Relaxed surfaces of CaNi3O7 (R-3)

Miller indices refer to the conventional cell with roughly a = 7.4 Å, c = 15.5 Å. A slab's termination, or an adsorbate's site, needn't be the most stable one. Unless it was free, the lattice is the bulk crystal's, which may come from another functional.

A (11-26) slab (10 Ca, 30 Ni and 70 O atoms), relaxed in r2SCAN+rVV10+U:
110
Lattice="9.9506 0 0 4.5425 11.4976 0 0 0 25.4364" pbc="T T F"
O 5.255 9.912 7.32
Ni 6.841 10.197 7.748
O 8.59 10.876 7.675
O 9.659 1.287 7.845
O 3.172 2.184 8.031
O 8.884 4.36 7.958
Ni 1.33 1.705 8.16
O 2.44 4.818 8.328
Ca 13.37 10.803 8.281
Ni 10.572 4.382 8.44
O 7.9 5.081 8.584
O 11.954 7.591 8.618
Ca 6.683 3.118 8.725
O 2.019 0.118 8.857
O 7.57 8.989 8.867
Ni 9.239 9.625 8.868
O 11.058 10.152 8.865
Ni 3.828 0.758 9.015
O 5.62 1.157 9.027
O 1.221 2.987 9.393
Ni 3.043 3.413 9.419
O 4.768 4.036 9.437
O 10.493 5.687 9.634
Ni 12.266 6.136 9.643
O 4.127 6.574 9.78
O 9.799 8.307 9.907
Ni 11.54 8.73 9.965
O 13.354 9.307 10.1
O 8.924 10.876 10.16
Ca 8.505 6.521 10.287
Ni 10.734 11.406 10.281
O 7.962 0.406 10.359
O 3.402 1.88 10.388
O 7.375 3.1 10.794
O 2.857 4.67 10.817
Ca 6.663 10.144 10.838
Ni 4.633 5.15 10.866
O 6.435 5.652 11.045
O 12.062 7.315 11.052
Ni 3.921 7.832 11.155
O 5.701 8.165 11.212
O 11.273 9.983 11.358
Ni 13.058 10.469 11.513
O 4.807 11.14 11.538
O 6.034 0.988 11.724
Ni 7.744 1.64 11.777
O 9.534 2.153 11.91
O 5.143 3.893 12.102
Ni 6.921 4.25 12.143
O 8.739 4.843 12.235
O 4.345 6.429 12.273
Ca 4.175 1.932 12.51
Ni 6.154 6.906 12.456
O 7.929 7.42 12.517
O 13.435 9.002 12.499
O 8.295 0.211 12.919
Ca 12.05 5.699 12.926
O 7.331 10.127 12.937
Ni 10.07 0.725 12.98
O 1.929 1.202 13.163
O 7.486 2.789 13.201
Ni 9.304 3.381 13.293
O 11.081 3.738 13.335
O 6.69 5.478 13.526
Ni 8.481 5.991 13.659
O 10.191 6.643 13.713
O 6.009 7.989 13.899
Ni 7.709 8.66 13.923
O 9.493 9.146 14.078
O 5.116 10.964 14.224
Ni 6.895 11.297 14.281
O 4.163 0.316 14.384
O 9.789 1.979 14.391
Ni 1.641 2.481 14.57
O 3.417 2.961 14.62
O 8.85 4.532 14.642
Ca 4.153 8.985 14.598
O 2.871 5.751 15.049
Ca 7.72 1.11 15.149
O 8.263 7.226 15.077
Ni 10.033 7.723 15.156
O 11.843 8.253 15.276
O 7.412 9.822 15.337
Ni 9.227 10.399 15.471
O 10.968 10.822 15.529
O 2.147 1.057 15.657
Ni 3.959 1.496 15.794
O 5.731 1.944 15.802
O 1.506 3.595 16
Ni 3.231 4.219 16.018
O 5.052 4.644 16.043
O 10.604 6.475 16.409
Ni 12.396 6.873 16.421
O 4.254 7.513 16.579
O 9.709 8.977 16.571
Ni 11.528 9.504 16.568
O 13.196 10.14 16.569
Ca 9.542 4.513 16.711
O 4.271 0.04 16.818
O 8.325 2.55 16.852
Ni 5.653 3.25 16.996
O 3.834 2.813 17.109
Ca 7.397 8.326 17.156
Ni 4.944 5.927 17.276
O 3.102 5.447 17.405
O 7.34 3.271 17.478
O 6.565 6.345 17.591
Ni 3.976 8.932 17.688
O 12.177 8.253 17.761
O 5.561 9.217 18.116

A (21-31) slab (10 Ca, 30 Ni and 70 O atoms), relaxed in r2SCAN+rVV10+U:
110
Lattice="6.7231 0 0 1.4397 15.2493 0 0 0 26.6072" pbc="T T F"
O 5.058 0.753 7.49
O 5.312 12.594 7.545
O 2.816 14.286 7.61
O 3.343 2.767 7.72
O 1.737 4.997 7.702
O 6.882 7.269 7.668
O 5.215 9.494 7.72
Ca 7.242 13.957 7.884
Ni 4.889 2.122 8.538
Ni 4.075 13.52 8.453
Ca 1.747 1.293 8.591
Ni 3.145 4.329 8.597
Ni 1.451 6.523 8.603
Ni 6.598 8.814 8.6
Ni 5.036 11.043 8.677
O 6.687 10.562 9.148
O 4.728 3.787 9.425
O 6.44 1.727 9.466
O 3.024 5.99 9.495
O 1.418 8.18 9.563
O 3.91 10.306 9.848
O 4.898 12.53 9.762
O 3.439 14.677 9.796
O 5.766 7.952 9.933
O 4.034 1.446 9.971
O 2.324 3.579 10.029
O 0.613 5.817 10.04
O 7.349 14.489 10.042
O 2.248 12.367 10.092
Ca 3.626 8.15 10.525
Ni 5.609 0.838 10.856
Ni 3.869 3.071 10.927
Ni 2.173 13.977 10.909
Ni 2.118 5.216 10.97
Ni 7.157 7.447 10.964
Ni 3.783 11.789 10.973
Ca 7.302 11.112 11.299
O 3.7 4.702 11.71
O 0.379 0.369 11.842
O 5.375 2.463 11.867
O 1.982 6.818 11.882
O 3.595 13.365 11.927
O 7.097 8.936 11.998
O 5.206 11.274 12.001
O 2.995 2.16 12.245
O 4.665 0.109 12.304
O 1.068 4.599 12.317
O 2.782 11.015 12.337
O 7.858 13.203 12.336
O 6.201 6.702 12.4
O 4.445 8.762 12.527
Ca 0.889 2.455 12.94
Ni 4.415 1.7 13.255
Ni 6.021 8.287 13.33
Ni 4.269 10.406 13.29
Ni 2.613 12.657 13.318
Ni 7.584 14.776 13.278
Ni 1.027 6.113 13.352
Ca 4.553 5.358 13.668
O 2.436 14.301 14.081
O 5.964 1.111 14.207
O 4.374 3.215 14.29
O 0.777 7.704 14.303
O 5.746 9.859 14.272
O 4.099 12.048 14.27
O 2.447 5.653 14.362
O 1.675 11.788 14.607
O 6.508 14.127 14.609
O 3.459 0.995 14.725
O 6.79 5.351 14.741
O 3.286 9.698 14.68
O 5.063 7.445 14.765
O 1.742 3.112 14.897
Ca 6.303 11.951 15.308
Ni 5.008 0.367 15.643
Ni 3.324 2.598 15.637
Ni 3.099 11.274 15.634
Ni 1.572 4.742 15.68
Ni 4.709 9.086 15.698
Ni 6.556 6.975 15.752
Ca 3.255 14.913 16.082
O 4.634 10.696 16.515
O 4.829 1.996 16.568
O 3.118 4.234 16.578
O 1.408 6.367 16.637
O 6.256 8.574 16.565
O 7.838 15.111 16.674
O 3.443 8.386 16.811
O 1.983 10.533 16.846
O 2.972 12.756 16.759
O 5.463 14.883 17.044
O 2.417 1.824 17.113
O 5.725 6.087 17.141
O 0.714 4.026 17.183
O 6.918 12.501 17.459
Ni 1.846 12.02 17.931
Ni 3.991 1.29 18.004
Ni 2.297 3.485 18.01
Ca 3.695 6.521 18.016
Ni 7.007 14.249 18.007
Ni 0.553 5.692 18.069
Ni 2.806 9.543 18.155
Ca 6.363 9.106 18.723
O 5.283 0.544 18.939
O 3.705 2.816 18.905
O 2.099 5.047 18.887
O 1.667 13.569 18.887
O 4.066 8.777 18.998
O 7.107 7.06 19.117
O 1.569 10.469 19.062

A (02-21) slab (8 Ca, 24 Ni and 56 O atoms), relaxed in r2SCAN+rVV10+U:
88
Lattice="7.3358 0 0 -3.6679 10.6552 0 0 0 28.94" pbc="T T F"
O -0.432 2.092 7.624
O 2.585 0.25 7.709
Ni 1.054 1.047 7.746
O 4.309 1.96 8.467
Ni 5.786 1.015 8.579
O 3.632 10.565 8.625
O 1.597 1.804 9.309
Ni 3.205 0.829 9.36
Ca 0.051 3.683 9.398
O 1.03 10.421 9.477
O -1.78 7.04 9.698
O 1.684 4.965 9.936
Ca -0.04 8.269 10.221
Ni 0.55 0.526 10.317
O 6.384 1.602 10.254
O -1.522 10.214 10.385
Ni 4.722 5.921 10.721
O 3.159 6.88 10.724
O -1.158 4.803 10.855
O 3.712 1.407 11.064
O 3.1 10.012 11.113
Ni 5.268 0.405 11.202
Ni 2.1 5.634 11.501
O 3.661 4.646 11.625
O 0.586 6.68 11.624
O 1.183 1.268 11.834
Ni 2.641 0.223 12.05
O 0.564 9.838 12.1
Ni -0.512 5.484 12.437
O -2.121 6.465 12.373
O 0.985 4.431 12.545
Ca 3.671 8.327 12.499
O 5.608 1.057 12.85
O -1.898 9.612 13.027
Ni 4.163 5.195 13.333
O 2.66 6.25 13.277
Ca 0.012 2.338 13.422
O 5.789 4.225 13.461
O 3.133 0.821 13.747
Ni 1.067 10.436 13.835
O 3.053 4.022 14.15
O -0.004 6.086 14.128
O 2.52 9.404 14.067
Ni 1.568 5.089 14.241
Ni -1.568 10.262 14.699
O 0.615 0.674 14.79
O 0.004 9.265 14.812
O 4.816 5.947 14.873
Ni -1.067 4.915 15.105
O 0.535 3.875 15.193
O 5.215 0.471 15.479
Ca 3.656 2.358 15.518
Ni 3.172 10.156 15.607
O -2.66 9.102 15.663
O 1.898 5.74 15.913
O 5.396 3.64 16.09
O 2.682 0.265 16.395
Ca 3.664 7.024 16.441
Ni 0.512 9.868 16.503
O 2.121 8.887 16.567
O -0.564 5.513 16.84
Ni 1.027 4.473 16.89
O 2.485 3.428 17.106
O 0.007 0.051 17.315
O -0.586 8.672 17.316
Ni -2.1 9.717 17.439
Ni 5.735 4.292 17.738
O 4.236 5.339 17.827
O -0.044 3.289 17.876
O 1.158 10.548 18.085
O 4.177 8.471 18.216
Ni 2.614 9.43 18.219
Ni 3.118 4.17 18.623
O 1.522 5.138 18.555
O 4.62 3.095 18.686
Ca 0.04 7.082 18.719
O -1.684 10.387 19.004
O 1.78 8.312 19.243
Ca 3.617 1.013 19.542
O -1.03 4.93 19.463
O 2.071 2.893 19.631
Ni 0.463 3.868 19.58
O 3.704 4.786 20.315
Ni 5.218 3.681 20.361
O -0.641 2.736 20.473
Ni 2.613 3.649 21.195
O 1.083 4.446 21.231
O 4.1 2.604 21.316

A (20-25) slab (10 Ca, 30 Ni and 70 O atoms), relaxed in r2SCAN+rVV10+U:
110
Lattice="7.3358 0 0 -3.6679 14.8715 0 0 0 25.9062" pbc="T T F"
O 0.532 9.479 7.3
O 6.569 0.696 7.61
O 2.18 14.519 7.624
Ni 2.086 8.439 7.771
O 2.664 6.704 7.967
Ni -0.104 7.917 8.05
Ca 0.087 11.467 8.101
O 1.9 2.319 8.215
O 3.78 8.801 8.154
Ni 2.632 0.786 8.301
O -0.457 13.809 8.265
O 0.017 6.126 8.55
O 4.25 1.199 8.854
Ni 4.186 7.181 8.895
O -3.017 12.984 8.913
O 4.851 5.492 9.002
Ca 3.641 3.546 9.093
Ni 1.153 14.332 9.189
O 1.104 8.248 9.305
O 1.616 12.527 9.437
Ni 1.605 6.457 9.51
O 1.687 0.369 9.688
O -1.596 7.619 9.735
Ca 0.038 1.829 9.784
O 1.92 4.719 9.8
Ni -1.528 13.538 9.802
Ni -1.059 5.87 10.045
O -0.963 11.741 10.099
O 2.63 14.67 10.193
O 3.1 7.111 10.336
Ni 3.211 12.918 10.337
O -0.562 4.071 10.455
O 3.683 11.139 10.73
O 0.042 14.007 10.714
O 0.539 6.324 11.013
Ni 0.558 12.264 11.041
O 4.254 3.297 11.19
O 1.177 10.552 11.242
Ca -0.051 8.64 11.35
O -2.61 13.324 11.286
Ni 1.049 4.554 11.398
Ni -2.078 11.55 11.639
O 1.542 2.804 11.693
O 5.41 5.674 11.653
O 2.132 12.699 11.94
Ni 5.756 3.922 12.01
O -1.78 9.82 12.031
Ni 2.624 10.957 12.257
O 6.328 2.128 12.356
O 2.496 4.924 12.41
Ca 3.693 6.792 12.49
O -0.568 12.178 12.454
Ni 3.15 3.225 12.619
O 3.111 9.203 12.747
O -0.008 4.348 12.91
O 3.676 1.477 12.997
O 4.225 11.493 13.159
Ni 0.518 2.6 13.287
Ca 3.643 13.904 13.416
O 1.172 0.901 13.496
O 4.676 3.697 13.55
O 0.568 8.519 13.452
Ni 4.712 9.739 13.65
Ni 5.248 1.903 13.896
O 1.78 10.876 13.875
O 5.204 7.997 13.966
O 2.126 3.021 14.213
O 5.593 0.151 14.253
Ni 2.078 9.146 14.267
Ni 2.619 1.271 14.508
O 2.61 7.373 14.62
Ca 0.051 12.056 14.557
O -0.586 2.528 14.716
O -1.177 10.145 14.664
Ni -0.558 8.432 14.865
O -0.539 14.372 14.893
O -0.042 6.69 15.192
O 3.653 9.557 15.177
O 4.23 1.754 15.451
Ni 4.125 7.778 15.57
O -3.1 13.586 15.57
O 4.706 6.026 15.713
O 0.963 8.956 15.808
Ni 1.059 14.826 15.861
O 1.748 1.106 16.107
Ca 3.63 3.996 16.122
Ni 1.528 7.159 16.104
O 1.981 5.456 16.218
O 1.596 13.078 16.171
Ni -1.605 14.239 16.396
O -1.616 8.17 16.469
O -1.104 12.448 16.601
Ni -1.153 6.364 16.717
Ca 0.027 2.279 16.813
O 6.153 0.333 16.904
O 3.017 7.712 16.993
Ni 3.149 13.515 17.011
O -0.582 4.626 17.053
O -0.017 14.57 17.357
Ni 1.035 5.039 17.605
O 0.457 6.887 17.642
O 1.768 3.506 17.691
Ca -0.087 9.23 17.805
O 3.556 11.896 17.753
Ni 0.104 12.779 17.856
O -2.664 13.992 17.939
Ni -2.086 12.258 18.135
O 4.435 5.129 18.296
O 5.155 6.178 18.283
O -0.532 11.217 18.606
